Relaxed structures: amorphous SiO2/HfO2 with an oxide layer of 50% Li and 50% Ra

Each slab has the added oxide between SiO2 below and HfO2 above. Learned potentials melted, quenched and relaxed it. DFT then relaxed only its middle, for up to 12 steps.

A slab (Hf24Li4O102Ra4Si24), relaxed in r2SCAN:
158
Lattice="10.5 0 0 0 10.5 0 0 0 29" pbc="T T F"
O 4.413 2.258 5.317
O 3.94 5.146 5.367
O 2.058 3.404 5.506
O 4.41 7.723 5.621
O 5.436 10.142 5.708
O 2.868 0.084 5.777
O 1.858 6.798 5.776
O 9.622 7.086 5.825
Si 3.628 3.621 5.851
O 0.536 1.276 6.014
O 7.02 7.79 5.983
Si 4.308 0.776 6.065
Si 3.434 6.524 6.103
O 0.703 9.109 6.195
O 10.113 3.799 6.346
Si 5.616 8.594 6.272
Si 0.883 2.815 6.435
O 7.891 5.193 6.455
Si 0.564 7.515 6.453
Si 1.424 10.497 6.514
Si 8.194 6.815 6.576
Si 8.693 3.921 7.12
O 8.135 2.381 7.167
O 3.928 3.719 7.44
O 4.317 1.161 7.657
O 3.536 6.479 7.713
O 5.439 8.671 7.889
O 1.507 2.741 7.951
O 0.491 7.145 8.049
O 1.609 0.13 8.136
O 6.822 0.281 8.185
O 8.406 7.182 8.157
Si 4.563 2.6 8.394
Si 7.302 1.797 8.451
O 6.127 2.892 8.492
O 8.848 4.271 8.68
Si 1.221 1.483 8.938
O 10.107 1.392 9.044
Si 6.03 9.64 9.039
Si 9.74 7.282 9.095
Si 3.277 6.584 9.334
O 9.744 8.747 9.792
O 4.001 2.672 9.865
O 2.86 5.088 9.869
O 7.836 1.925 9.992
O 2.184 7.603 9.992
O 7.07 8.935 10.04
O 4.831 10.205 9.99
O 9.865 6.09 10.194
O 4.656 6.948 10.15
Si 9.112 4.628 10.271
O 1.802 1.504 10.435
Si 9.416 1.82 10.435
Li 6.645 3.526 10.502
Si 3.71 4.019 10.712
O 9.972 3.293 10.832
O 5.204 4.619 10.995
O 7.842 4.668 11.182
Si 9.777 9.429 11.258
O 9.561 0.534 11.399
Si 5.225 6.238 11.529
Si 2.016 8.02 11.589
Si 7.001 8.598 11.624
Si 4.444 10.041 11.578
O 6.628 7.041 11.819
Si 2.442 1.816 11.921
O 3.34 8.92 11.889
O 0.725 9.051 11.851
O 2.901 3.429 11.983
O 3.825 0.948 12.096
O 8.541 8.8 12.171
O 5.865 9.575 12.283
O 1.737 6.83 12.59
O 4.484 6.075 12.897
O 1.361 1.595 13.04
Li 2.811 5.489 13.123
Ra 7.124 4.68 13.951
O 7.495 2.269 14.343
Ra 10.471 7.694 14.453
Hf 0.609 1.434 14.904
O 1.324 10.097 15.405
O 10.05 3.087 15.472
O 8.199 6.614 15.678
O 9.512 0.415 15.862
Hf 8.063 2.086 16.145
O 1.865 2.275 16.173
O 7.335 3.96 16.645
Ra 7.214 9.036 16.814
O 6.643 0.965 16.927
O 0.476 7.939 16.977
Hf 0.456 9.873 17.218
Hf 0.57 3.469 17.291
Hf 7.894 5.685 17.363
Ra 4.07 1.427 17.48
O 9.857 5.079 17.617
O 6.113 6.617 17.764
O 9.663 2.205 17.925
O 1.931 5.279 17.896
O 2.085 10.215 18.268
O 9.256 10.027 18.487
Hf 0.354 6.606 18.571
O 8.895 7.174 18.738
O 1.606 2.892 18.985
O 4.35 3.32 19.247
O 3.921 8.151 19.391
Hf 2.516 4.524 19.626
Hf 5.579 6.987 19.618
Hf 9.136 1.445 19.691
O 7.564 2.743 19.702
O 6.904 8.463 19.743
O 0.559 8.325 19.78
Hf 8.904 8.77 20.029
Hf 2.459 9.261 19.972
Li 2.037 1.535 20.106
O 6.948 5.442 20.165
Li 5.834 10.007 20.201
O 3.806 0.287 20.333
Hf 5.991 3.639 20.258
O 0.813 5.551 20.267
O 7.727 0.188 20.392
O 0.397 0.593 20.386
O 4.132 5.607 20.365
O 2.234 1.925 21.937
O 5.735 1.922 21.935
O 9.236 1.922 21.935
O 2.234 7.175 21.945
O 5.734 7.173 21.939
O 9.239 7.172 21.942
O 2.237 4.649 22.137
O 5.735 4.649 22.136
O 9.238 4.647 22.135
O 2.237 9.898 22.134
O 5.737 9.897 22.132
O 9.241 9.896 22.135
Hf 0.488 0.512 22.422
Hf 3.987 0.512 22.42
Hf 7.489 0.51 22.419
Hf 0.487 5.763 22.429
Hf 3.986 5.763 22.428
Hf 7.488 5.761 22.426
Hf 2.236 3.175 23.523
Hf 5.736 3.173 23.521
Hf 9.237 3.173 23.521
Hf 2.237 8.428 23.527
Hf 5.737 8.426 23.524
Hf 9.239 8.425 23.526
O 0.484 1.88 23.894
O 3.989 1.881 23.891
O 7.487 1.881 23.889
O 7.487 4.322 23.949
O 0.485 7.13 23.903
O 3.992 7.132 23.899
O 7.484 7.133 23.894
O 3.986 9.574 23.947
O 7.488 9.574 23.946
O 0.487 4.321 23.951
O 3.985 4.322 23.951
O 0.489 9.572 23.95

A slab (Hf24Li4O102Ra4Si24), relaxed in r2SCAN:
158
Lattice="10.5 0 0 0 10.5 0 0 0 29" pbc="T T F"
O 0.461 9.756 5.317
O 0.655 1.933 5.422
O 9.621 7.134 5.512
O 3.019 0.403 5.749
O 9.746 4.379 5.816
Si 1.363 0.512 5.926
Si 9.87 8.713 6.01
O 8.379 9.39 6
Si 10.28 2.947 6.407
O 5.738 10.232 6.429
Si 9.252 5.818 6.46
Si 4.124 10.233 6.807
O 8.962 2.128 6.945
O 7.651 5.815 6.865
O 4.944 6.432 6.943
O 3.642 8.702 6.868
Si 7.14 9.61 7.057
O 2.16 6.698 7.406
O 1.25 0.537 7.542
O 0.056 8.493 7.463
Si 3.674 7.267 7.578
O 0.745 3.134 7.722
Si 6.43 6.566 7.658
O 6.796 8.162 7.721
O 10.139 5.967 7.816
Si 0.728 7.141 8.059
O 7.773 0.113 8.171
O 4.055 0.388 8.3
Si 8.644 1.46 8.397
Si 0.999 1.764 8.579
O 10.048 1.346 9.211
O 6.143 5.999 9.179
O 3.961 7.389 9.173
O 7.658 2.367 9.298
O 2.218 1.724 9.606
Si 3.141 0.371 9.678
O 0.883 7.291 9.666
O 2.136 9.598 9.884
Si 5.257 7.029 10.103
O 6.068 8.363 10.639
Si 1.364 8.447 10.73
Si 7.132 2.098 10.806
O 5.709 2.878 10.919
O 4.071 0.433 10.979
O 6.966 0.455 11.019
Li 10.25 5.728 11.286
O 4.689 6.121 11.279
O 0 8.889 11.465
O 3.158 3.379 11.709
Si 6.605 9.521 11.672
O 2.315 7.758 11.831
O 8.178 2.739 11.854
O 0.373 3.021 11.894
O 9.585 0.665 12.09
Si 4.698 3.117 12.159
O 8.787 6.245 12.16
O 1.486 5.317 12.361
Si 1.752 3.674 12.538
O 8.008 8.921 12.458
Si 4.195 0.35 12.62
Si 9.558 2.228 12.598
Si 9.647 9.657 12.609
Si 4.992 5.933 12.844
O 5.459 9.765 12.816
O 4.837 1.799 13.102
O 5.22 4.347 13.111
Si 2.106 6.702 13.069
O 6.298 6.829 13.162
Si 7.962 7.039 13.205
O 2.9 0.107 13.456
O 3.63 6.361 13.619
O 1.932 3.238 14.046
O 10.133 9.562 14.109
O 9.569 2.373 14.162
O 1.08 7.165 14.177
Li 1.453 1.37 14.341
O 8.327 7.222 14.713
Ra 10.154 4.859 15.241
Li 3.285 10.303 15.301
O 3.01 8.521 15.461
Hf 1.135 8.922 15.487
Ra 5.898 8.265 15.622
O 1.652 0.36 15.9
Ra 3.913 3.575 15.853
Li 3.217 6.737 16.01
O 5.014 5.948 16.24
O 1.953 5.324 16.448
Ra 8.652 0.595 16.78
O 0.463 9.105 17.373
O 9.493 4.065 17.735
O 6.444 9.715 17.737
O 0.128 1.634 17.933
O 3.355 1.843 17.946
O 6.529 1.914 17.864
O 3.556 9.844 17.948
Hf 1.691 0.412 18.041
O 7.029 7.105 17.988
O 3.372 7.161 18.04
Hf 5.199 6.01 18.203
O 10.367 6.61 18.184
Hf 1.807 5.805 18.337
Hf 5.115 0.542 18.485
O 6.628 4.621 18.538
O 3.784 4.608 18.597
Hf 8.514 5.622 18.634
O 8.771 9.468 19.168
Hf 10.234 2.974 19.411
O 1.418 4.187 19.443
Hf 10.401 8.337 19.398
Hf 6.994 8.571 19.46
Hf 7.02 2.941 19.557
Hf 3.149 3.009 19.606
Hf 3.394 8.513 19.567
O 1.572 9.582 19.611
O 8.604 1.761 19.945
O 1.62 1.726 19.99
O 5.092 2.057 20.014
O 1.715 7.094 20.017
O 5.152 7.139 19.956
O 5.198 9.722 19.977
O 8.658 4.301 20.077
O 8.618 7.106 20.058
O 3.376 3.001 21.663
O 6.878 3.002 21.663
O 10.379 2.999 21.666
O 3.38 8.251 21.661
O 6.882 8.252 21.66
O 10.382 8.252 21.659
O 3.378 0.474 21.856
O 6.881 0.476 21.857
O 10.379 0.473 21.859
O 3.38 5.724 21.858
O 6.877 5.724 21.858
O 10.376 5.724 21.86
Hf 1.628 1.588 22.147
Hf 5.13 1.589 22.145
Hf 8.63 1.589 22.148
Hf 1.628 6.838 22.143
Hf 5.129 6.84 22.144
Hf 8.626 6.838 22.146
Hf 3.378 4.252 23.248
Hf 6.876 4.252 23.248
Hf 10.377 4.252 23.249
Hf 3.378 9.502 23.245
Hf 6.88 9.503 23.245
Hf 10.379 9.499 23.247
O 1.629 2.956 23.62
O 5.128 2.955 23.618
O 8.63 2.957 23.62
O 1.628 8.206 23.614
O 5.131 8.208 23.616
O 8.629 8.207 23.616
O 1.629 0.147 23.673
O 5.128 0.148 23.67
O 8.628 0.149 23.675
O 1.628 5.397 23.671
O 5.128 5.398 23.672
O 8.625 5.398 23.674

A slab (Hf24Li4O102Ra4Si24), relaxed in r2SCAN:
158
Lattice="10.5 0 0 0 10.5 0 0 0 29" pbc="T T F"
O 3.448 8.718 5.289
O 0.634 7.739 5.444
O 6.03 9.548 5.419
O 8.596 8.468 5.777
O 4.009 0.845 5.885
Si 2.166 7.961 6.015
Si 4.506 9.771 6
O 7.993 0.663 6.05
O 9.42 3.087 6.169
O 2.666 6.396 6.241
Si 7.485 9.611 6.191
O 9.349 5.873 6.26
Si 9.773 7.464 6.333
O 10.472 0.589 6.435
O 3.148 3.468 6.353
Si 9.185 1.55 6.728
Si 3.411 1.947 6.948
Si 2.521 4.906 6.949
Si 9.834 4.478 6.974
O 0.948 4.583 7.123
O 1.863 9.152 7.129
Si 1.078 0.036 7.49
O 2.069 1.305 7.606
O 4.611 9.432 7.598
O 7.209 9.273 7.754
O 10.144 7.732 7.91
O 4.399 2.02 8.245
O 8.902 1.745 8.329
O 3.348 5.159 8.306
O 9.188 4.302 8.463
Si 5.838 8.989 8.552
O 0.243 10.16 8.83
O 5.655 7.423 8.941
Si 10.364 8.63 9.237
Si 9.083 2.977 9.411
Si 3.962 2.03 9.797
Si 3.115 4.933 9.88
O 5.933 9.886 9.893
O 1.218 8.034 9.998
O 3.123 3.352 10.178
O 9.09 8.614 10.174
O 10.426 2.85 10.311
O 3.035 0.785 10.395
O 1.708 5.502 10.36
O 7.848 3.083 10.488
Si 5.492 6.809 10.47
Li 2.745 9.156 10.483
O 4.329 5.71 10.595
O 5.295 2.003 10.688
O 6.855 6.208 11.067
Si 0.996 6.745 11.07
O 9.935 6.638 11.298
O 5.082 8.089 11.418
Si 6.146 9.353 11.426
Si 9.031 8.068 11.79
Si 0.17 2.87 11.948
O 7.601 9.037 11.94
Si 2.542 0.859 11.99
Si 7.862 3.073 12.128
Si 5.304 1.537 12.234
O 1.161 1.585 12.243
O 2.31 9.784 12.297
O 1.772 7.262 12.414
O 5.585 10.469 12.437
O 10.233 8.966 12.521
O 9.213 2.296 12.563
O 0.651 4.156 12.677
Si 7.205 6.023 12.685
O 3.758 1.633 12.8
O 6.529 2.395 12.846
O 7.901 4.54 12.786
O 8.371 7.094 13.046
Si 1.256 8.705 13.076
O 5.954 6.102 13.649
Li 4.206 6.189 14.245
O 1.331 8.791 14.623
Ra 0.067 5.55 14.917
Ra 0.065 0.934 15.104
Ra 6.763 8.643 15.413
Li 3.934 1.31 15.451
Ra 6.643 4.202 15.645
Li 2.829 8.546 15.704
O 4.096 3.094 15.917
O 9.282 3.222 15.887
O 3.595 6.671 15.852
O 4.019 10.059 15.907
O 8.366 6.363 16.184
O 8.622 10.346 16.16
O 2.651 1.34 17.675
O 10.477 1.327 17.74
O 10.4 5.025 17.743
O 2.554 8.489 17.672
O 5.233 1.315 17.781
Hf 3.972 2.94 17.821
Hf 9.29 3.136 17.834
O 4.866 4.944 17.845
Hf 3.838 6.821 17.764
O 5.175 8.353 17.761
O 10.288 8.379 17.848
O 7.79 8.454 17.843
Hf 3.815 10.127 17.878
Hf 8.966 6.739 18.021
Hf 8.976 10.18 18.107
O 7.695 4.347 18.22
O 7.991 1.652 18.337
O 2.339 3.399 19.052
O 2.293 6.455 19.066
Hf 1.276 1.37 19.272
Hf 1.198 8.415 19.265
Hf 6.381 1.229 19.412
Hf 1.048 4.93 19.397
Hf 6.209 5.016 19.383
Hf 6.434 8.378 19.372
O 7.528 6.604 19.477
O 2.341 10.149 19.508
O 7.571 10.082 19.655
O 5.322 3.108 19.752
O 10.324 3.145 19.77
O 5.015 6.703 19.808
O 10.322 6.663 19.842
O 5.05 10.108 19.765
O 10.36 10.179 19.785
O 0.99 1.408 21.472
O 6.24 1.398 21.473
O 0.992 4.896 21.466
O 6.241 4.9 21.47
O 0.992 8.399 21.471
O 6.242 8.394 21.472
O 3.715 1.397 21.665
O 8.963 1.402 21.663
O 3.716 4.897 21.663
O 8.966 4.9 21.659
O 3.716 8.396 21.663
O 8.968 8.402 21.665
Hf 4.831 3.148 21.955
Hf 10.083 3.151 21.953
Hf 4.835 6.646 21.956
Hf 10.083 6.648 21.95
Hf 4.831 10.147 21.956
Hf 10.08 10.153 21.955
Hf 2.246 1.399 23.054
Hf 7.497 1.399 23.056
Hf 2.247 4.896 23.051
Hf 7.5 4.897 23.053
Hf 2.248 8.396 23.053
Hf 7.498 8.397 23.054
O 0.955 3.154 23.428
O 6.206 3.151 23.425
O 0.956 6.648 23.422
O 6.207 6.649 23.429
O 6.203 10.148 23.425
O 0.954 10.154 23.425
O 3.397 3.147 23.479
O 8.647 3.149 23.478
O 3.396 6.646 23.479
O 8.648 6.647 23.475
O 3.394 10.145 23.478
O 8.644 10.15 23.481

A slab (Hf24Li4O102Ra4Si24), relaxed in r2SCAN:
158
Lattice="10.5 0 0 0 10.5 0 0 0 29" pbc="T T F"
O 0.962 0.732 5.418
O 6.463 9.793 5.365
O 8.982 10.395 5.426
O 3.79 0.089 5.646
O 8.366 7.775 5.603
O 9.45 2.54 5.666
O 7.145 3.904 5.746
Si 7.912 9.303 5.944
Si 9.97 1.032 6.026
O 9.337 5.275 5.976
O 4.889 5.607 6.049
O 4.597 8.189 6.093
Si 5.062 9.721 6.203
Si 2.286 0.317 6.282
O 4.737 3.018 6.289
Si 8.681 3.822 6.314
Si 5.747 4.28 6.48
Si 9.066 6.73 6.657
Si 4.341 6.861 6.954
O 0.046 7.358 6.988
O 1.889 9.407 6.994
O 2.49 1.681 7.156
O 2.732 6.909 7.299
Si 3.699 2.698 7.479
O 9.979 0.842 7.642
Si 1.471 7.931 7.551
O 7.829 9.237 7.577
O 5.452 10.163 7.742
O 8.748 3.639 7.933
O 8.011 6.479 7.917
O 3.157 4.156 8.019
O 6.177 4.528 8.031
O 5.326 6.929 8.263
Si 6.609 5.971 8.638
Si 6.807 9.943 8.632
O 4.516 2.015 8.697
O 0.675 4.201 8.658
O 7.633 0.821 8.987
Si 9.256 0.857 9.089
O 1.206 8.154 9.114
Si 9.73 3.728 9.208
Si 2.152 4.241 9.262
O 9.746 9.998 9.841
O 9.703 2.228 9.86
O 6.558 9.237 10.041
O 2.447 2.904 10.143
O 2.409 5.606 10.101
O 6.849 5.766 10.188
Si 0.262 8.813 10.238
Si 4.007 2.356 10.261
O 9.381 4.879 10.279
O 4.838 3.652 10.82
O 4.148 8.893 10.84
O 9.975 7.549 10.88
O 1.375 9.561 11.172
Si 9.751 6.011 11.386
Si 5.706 8.936 11.397
O 4.031 1.254 11.457
Si 2.199 5.91 11.674
Si 2.797 8.972 11.712
Si 6.88 6.084 11.766
O 6.181 7.487 11.893
O 0.662 5.51 12.055
O 2.47 7.427 12.13
O 8.418 6.065 12.304
Si 4.704 4.15 12.375
O 3.247 4.99 12.516
O 6.044 5.028 12.656
O 5.897 9.796 12.734
Li 0.906 0.446 12.865
O 3.065 9.945 12.962
Si 3.526 1.189 13.094
O 2.107 1.889 13.34
O 4.57 2.945 13.426
Li 2.039 3.722 13.622
O 10.039 10.263 13.83
Li 8.099 10.195 14.059
Li 6.034 1.681 14.311
O 4.378 0.797 14.449
O 4.613 7.172 14.353
Hf 4.704 9.201 14.481
O 0.799 7.167 14.569
Hf 2.738 6.716 14.996
Hf 10.271 8.821 15.137
O 1.93 4.764 15.178
O 9.209 4.863 15.35
O 7.39 0.967 15.382
O 2.947 8.836 15.408
O 8.284 8.845 15.446
Ra 9.742 2.078 15.769
Hf 0.215 5.603 16.211
Ra 7.022 6.319 16.189
O 5.479 9.354 16.233
Ra 3.561 2.687 16.414
O 0.612 9.879 16.545
O 2.542 6.735 16.89
Hf 7.295 10.054 16.876
O 10.051 7.366 17.005
O 5.392 4.156 17.42
Hf 3.318 8.786 17.433
O 9.082 0.304 17.74
O 0.045 4.314 17.748
O 3.684 0.291 17.951
O 4.743 7.62 18.144
O 7.467 8.399 18.175
Hf 10.419 8.983 18.24
O 6.639 0.594 18.61
O 1.798 8.629 18.706
O 7.608 5.542 18.901
O 7.72 2.916 19.228
Hf 6.092 4.153 19.211
Hf 9.308 4.384 19.394
Hf 4.86 0.647 19.459
Hf 6.197 7.612 19.479
Hf 8.667 1.046 19.581
Ra 2.423 6.044 19.6
O 10.072 2.44 19.954
O 4.942 2.57 19.96
O 5.225 5.862 20.039
O 9.862 9.775 19.967
O 10.32 5.897 20.065
O 5.242 9.309 20.093
O 3.586 0.717 21.667
O 8.839 0.722 21.653
O 3.587 4.206 21.674
O 8.839 4.218 21.653
O 3.589 7.704 21.666
O 8.841 7.716 21.65
O 6.113 7.715 21.847
O 0.864 0.718 21.863
O 6.109 0.718 21.851
O 0.864 4.217 21.866
O 6.111 4.216 21.856
O 0.867 7.719 21.858
Hf 10.248 2.469 22.145
Hf 10.25 5.969 22.141
Hf 4.996 9.465 22.144
Hf 10.251 9.468 22.142
Hf 4.992 2.466 22.153
Hf 4.994 5.965 22.152
Hf 7.58 0.719 23.236
Hf 7.583 4.219 23.238
Hf 7.582 7.718 23.233
Hf 2.331 0.714 23.254
Hf 2.329 4.213 23.258
Hf 2.331 7.714 23.252
O 3.622 2.459 23.631
O 8.87 2.472 23.61
O 3.622 5.963 23.626
O 8.871 5.972 23.605
O 3.623 9.46 23.615
O 8.87 9.469 23.603
O 1.179 2.466 23.682
O 6.431 2.468 23.672
O 1.179 5.969 23.678
O 6.431 5.972 23.672
O 1.18 9.466 23.679
O 6.431 9.468 23.666

A slab (Hf24Li4O102Ra4Si24), relaxed in r2SCAN:
158
Lattice="10.5 0 0 0 10.5 0 0 0 29" pbc="T T F"
O 3.967 4.629 5.329
O 3.258 1.998 5.564
O 1.226 3.705 5.62
O 4.621 7.228 5.661
Si 2.859 3.557 5.923
O 6.643 5.344 5.991
Si 5.016 5.669 6.075
O 6.356 9.007 6.326
O 9.648 1.973 6.392
O 9.304 4.615 6.372
O 8.404 7.239 6.429
O 3.869 9.921 6.38
Si 10.417 3.417 6.602
Si 4.815 8.59 6.595
O 8.76 9.915 6.553
Si 3.644 0.997 6.81
Si 8.084 5.656 6.756
Si 7.81 8.662 6.958
Si 8.967 0.831 7.341
O 5.014 1.647 7.399
O 2.965 3.715 7.535
O 4.716 5.544 7.653
O 7.546 1.38 7.899
O 2.458 1.23 7.953
O 0.539 3.223 8.121
O 4.599 8.04 8.125
O 2.336 6.853 8.309
O 8.011 5.58 8.385
Si 6.07 1.26 8.546
Si 2.073 2.758 8.487
O 9.85 0.458 8.635
Si 3.93 6.607 8.551
O 7.625 8.585 8.591
O 5.637 10.237 8.915
O 10.43 6.488 9.109
O 0.984 8.976 9.2
Si 1.226 7.398 9.344
Si 9.04 5.742 9.646
O 5.96 2.329 9.734
Si 10.433 10.065 9.846
O 2.509 3.006 10.03
O 4.386 6.438 10.052
Si 7.997 8.339 10.131
Si 5.493 9.656 10.504
O 8.873 4.385 10.565
O 8.421 6.877 10.605
O 9.167 9.341 10.557
O 1.752 7.342 10.839
O 6.595 8.562 10.864
O 0.527 0.452 11.063
O 6.371 4.991 11.078
O 4.116 9.044 11.186
Si 5.92 2.005 11.31
Si 4.997 5.737 11.343
O 5.982 0.392 11.484
Si 3.153 3.276 11.522
O 3.838 4.71 11.74
O 4.398 2.232 11.835
Si 7.704 4.337 11.771
O 7.151 2.761 12.034
O 0.696 5.278 12.034
Si 1.289 6.705 12.239
Li 0.35 3.511 12.268
Li 3.775 0.204 12.546
O 5.161 6.894 12.488
Si 4.002 8.059 12.604
Si 0.56 0.589 12.717
O 2.116 3.071 12.667
O 2.708 7.085 13.019
O 8.139 5.015 13.117
O 0.145 7.516 13.076
O 2.099 0.51 13.171
O 10.453 1.944 13.361
Li 9.848 5.702 13.357
O 10.193 9.951 13.524
O 4.188 9.202 13.69
Si 0 8.547 14.352
Hf 2.131 2.175 14.554
O 0.671 5.41 14.834
Ra 8.303 0.937 15.128
O 3.292 3.793 15.079
Hf 2.652 5.665 15.247
Ra 6.745 6.467 15.205
O 9.169 8.255 15.214
O 1.363 8.626 15.243
O 3.999 7.087 15.397
O 2.862 0.669 15.746
Hf 3.436 9.133 15.658
O 8.436 3.849 15.848
O 0.862 2.61 15.999
O 5.388 9.336 16.249
Hf 10.303 4.341 16.253
Li 1.082 0.648 16.775
O 2.309 5.62 17.149
O 9.686 0.508 17.348
O 6.64 1.904 17.374
O 6.205 4.79 17.412
Hf 7.662 3.534 17.705
O 9.915 5.674 17.685
O 3.158 8.622 17.707
Ra 9.575 8.331 17.864
Ra 3.222 3.024 18.021
O 9.761 3.214 18.017
O 6.807 7.282 18.088
Hf 5.569 8.878 18.142
O 1.392 0.419 18.754
O 7.159 9.861 18.784
O 4.568 0.013 19.014
Hf 10.053 1.442 19.035
Hf 2.783 6.552 18.96
Hf 6.3 1.163 19.227
O 4.257 5.264 19.17
Hf 6.157 5.781 19.185
O 7.964 4.827 19.427
Hf 2.744 9.727 19.414
Hf 10.126 4.663 19.482
O 8.14 2.153 19.64
O 1.349 5.421 19.625
O 0.869 2.834 19.749
O 4.549 7.81 19.689
O 1.459 8.123 19.69
O 4.98 2.564 19.759
O 2.914 1.189 21.325
O 6.411 1.191 21.323
O 9.91 1.188 21.32
O 2.914 6.439 21.323
O 6.407 6.439 21.325
O 9.912 6.438 21.321
O 2.915 3.716 21.516
O 6.409 3.717 21.517
O 9.914 3.714 21.516
O 2.915 8.966 21.517
O 6.41 8.967 21.515
O 9.912 8.966 21.515
Hf 1.164 2.6 21.803
Hf 4.662 2.599 21.808
Hf 8.161 2.6 21.805
Hf 4.663 7.849 21.806
Hf 1.162 7.851 21.802
Hf 8.161 7.851 21.805
Hf 2.914 5.185 22.907
Hf 6.411 5.185 22.909
Hf 9.914 5.186 22.904
Hf 2.915 10.435 22.907
Hf 6.413 10.436 22.907
Hf 9.913 10.438 22.905
O 1.159 1.231 23.277
O 4.666 1.23 23.283
O 8.164 1.23 23.28
O 1.165 4.038 23.331
O 4.661 4.035 23.338
O 8.162 4.036 23.331
O 1.16 6.48 23.274
O 4.662 6.479 23.281
O 8.164 6.477 23.275
O 1.165 9.29 23.329
O 4.663 9.287 23.334
O 8.161 9.288 23.331

A slab (Hf24Li4O102Ra4Si24), relaxed in r2SCAN:
158
Lattice="10.5 0 0 0 10.5 0 0 0 29" pbc="T T F"
O 2.502 4.258 5.208
O 5.231 5.897 5.431
O 10.445 3.09 5.627
Si 3.899 4.96 5.858
O 7.493 2.953 6.052
O 7.966 6.501 6.087
Si 1.437 3.488 6.222
O 4.702 3.563 6.186
Si 9.06 3.06 6.567
Si 6.396 6.218 6.575
O 0.376 6.528 6.6
O 3.147 6.063 6.831
O 2.119 2.193 6.886
Si 6.14 3.351 6.935
Si 9.309 6.097 6.97
O 9.16 4.525 7.212
O 5.918 7.503 7.43
O 6.425 4.864 7.512
Si 1.668 5.991 7.521
O 9.197 1.808 7.601
O 1.319 4.409 7.581
O 5.834 2.175 8.004
O 5.696 10.062 8.169
O 3.481 0.656 8.25
Si 2.323 1.757 8.438
O 9.209 6.753 8.418
Si 6.169 8.598 8.59
Si 5.029 0.92 8.669
O 7.749 8.847 8.781
O 0.892 1.212 8.96
O 1.892 6.64 9.001
Si 9.854 1.72 9.083
O 2.724 2.877 9.531
Li 6.736 5.162 9.572
Si 8.518 7.63 9.558
O 9.653 3.123 9.819
O 5.174 8.324 9.828
O 9.048 0.542 9.874
O 5.31 1.166 10.256
O 7.414 6.755 10.267
O 9.659 8.421 10.409
Si 2.375 6.396 10.563
O 7.215 3.953 10.811
O 3.243 5.011 10.774
Si 2.721 3.476 11.05
Si 9.32 9.897 11.008
Si 8.686 3.501 11.099
O 3.197 7.638 11.223
Si 4.52 8.579 11.257
O 1.088 6.259 11.517
O 3.878 10.086 11.613
Si 4.612 1.094 11.704
O 9.435 4.835 11.727
Li 7.731 5.792 11.754
O 3.635 2.391 11.855
O 1.291 3.649 11.877
O 7.889 9.655 11.861
O 0.043 10.42 11.894
O 8.892 2.341 12.21
Li 1.831 10.005 12.157
Si 0.423 5.026 12.319
O 5.635 8.223 12.374
Li 7.631 0.977 12.774
Si 7.199 8.536 12.887
O 5.658 1.092 12.978
O 8.036 7.152 13.048
Hf 10.364 1.515 13.338
O 1.853 0.946 13.473
O 0.131 5.401 13.875
O 8.988 0.467 14.098
O 2.388 4.487 14.435
O 6.989 9.113 14.359
Si 5.199 1.096 14.623
O 4.007 10.489 14.61
Si 2.424 0.34 14.864
Hf 8.842 6.662 14.939
O 4.739 2.596 14.961
O 10.488 2.622 14.996
O 2.094 6.941 15.18
Ra 4.765 7.176 15.215
O 1.655 9.507 15.204
Si 1.328 5.489 15.264
O 9.396 8.465 15.589
O 6.255 0.687 15.771
Hf 8.17 10.134 15.771
O 7.324 6.096 15.86
Hf 3.126 3.422 15.952
O 2.339 1.422 16.059
O 10.467 6.237 16.075
Hf 0.9 8.114 16.394
Si 9.881 2.593 16.494
O 8.719 1.455 16.628
O 4.307 4.934 16.708
O 1.593 4.653 16.751
O 9.259 4.029 16.908
Ra 6.616 3.559 17.08
O 4.666 8.603 17.322
O 7.47 9.47 17.506
O 0.398 9.757 17.729
O 0.383 2.336 17.759
O 3.346 2.906 17.949
Hf 5.689 10.24 17.915
O 1.976 7.619 18.025
Hf 1.737 0.812 18.125
O 3.673 0.257 18.24
Hf -0.001 4.843 18.482
Hf 3.514 5.004 18.634
O 9.967 6.772 18.655
O 5.942 1.528 18.812
Ra 7.223 7.112 19.089
Hf 3.636 8.418 19.111
O 4.441 6.632 19.177
Hf 0.198 8.456 19.4
Ra 8.718 1.536 19.54
Hf 4.064 2.03 19.589
O 4.945 4.002 19.648
O 1.749 4.743 19.588
O 9.091 4.295 19.71
O 2.086 1.59 19.82
O 5.414 9.373 19.753
O 1.952 9.405 19.876
O 9.045 9.365 19.87
O 0.186 2.885 21.476
O 3.683 2.885 21.477
O 7.185 2.888 21.476
O 0.187 8.136 21.478
O 3.684 8.136 21.479
O 7.188 8.137 21.478
O 0.189 0.161 21.672
O 3.689 0.161 21.673
O 7.189 0.163 21.67
O 0.191 5.413 21.673
O 3.69 5.412 21.672
O 7.19 5.414 21.67
Hf 1.939 4.297 21.962
Hf 5.44 4.298 21.96
Hf 8.94 4.299 21.96
Hf 1.939 9.548 21.964
Hf 5.439 9.549 21.962
Hf 8.939 9.549 21.963
Hf 0.19 1.634 23.06
Hf 3.69 1.634 23.061
Hf 7.19 1.635 23.059
Hf 0.192 6.884 23.063
Hf 3.691 6.882 23.063
Hf 7.191 6.883 23.062
O 1.936 2.927 23.435
O 5.437 2.928 23.431
O 8.937 2.928 23.432
O 1.937 8.177 23.438
O 5.437 8.178 23.434
O 8.939 8.178 23.436
O 1.94 0.486 23.487
O 5.441 0.487 23.485
O 8.939 0.487 23.486
O 1.942 5.735 23.488
O 5.442 5.737 23.486
O 8.941 5.737 23.486
